Relaxed structures from a DFT study of a free-standing 0.73 nm diameter [111] nanowire of Pt (Fm-3m); 19 atoms per repeat

They can include metastable forms, forms that only their symmetry keeps from distorting, and reference structures, such as a clean host or a free molecule. Many lattices were held, and may come from another functional.

A wire (19 Pt atoms), relaxed in PBEsol:
19
Lattice="6.7847 0 0 0 17.4 0 0 -8.7 15.0688" pbc="T F F"
Pt 0 4.35 4.86
Pt 4.661 2.872 4.974
Pt 2.124 5.828 4.974
Pt 2.328 3.479 6.025
Pt 4.457 5.221 6.025
Pt 0 2.034 6.197
Pt 0 6.666 6.197
Pt 2.124 1.394 7.534
Pt 4.457 2.607 7.534
Pt 0 4.35 7.534
Pt 2.328 6.093 7.534
Pt 4.661 7.306 7.534
Pt 0 2.034 8.872
Pt 0 6.666 8.872
Pt 2.328 3.479 9.044
Pt 4.457 5.221 9.044
Pt 4.661 2.872 10.095
Pt 2.124 5.828 10.095
Pt 0 4.35 10.209

A wire (19 Pt atoms, net moment 3.4 μB), relaxed in PBEsol:
19
Lattice="6.7847 0 0 0 17.4 0 0 -8.7 15.0688" pbc="T F F"
Pt 0 4.35 4.859
Pt 4.66 2.872 4.975
Pt 2.125 5.828 4.975
Pt 2.328 3.478 6.025
Pt 4.456 5.222 6.025
Pt 0 2.033 6.197
Pt 0 6.667 6.197
Pt 2.125 1.395 7.534
Pt 4.456 2.607 7.534
Pt 0 4.35 7.534
Pt 2.328 6.093 7.534
Pt 4.66 7.306 7.534
Pt 0 2.033 8.872
Pt 0 6.667 8.872
Pt 2.328 3.478 9.044
Pt 4.456 5.222 9.044
Pt 4.66 2.872 10.094
Pt 2.125 5.828 10.094
Pt 0 4.35 10.21
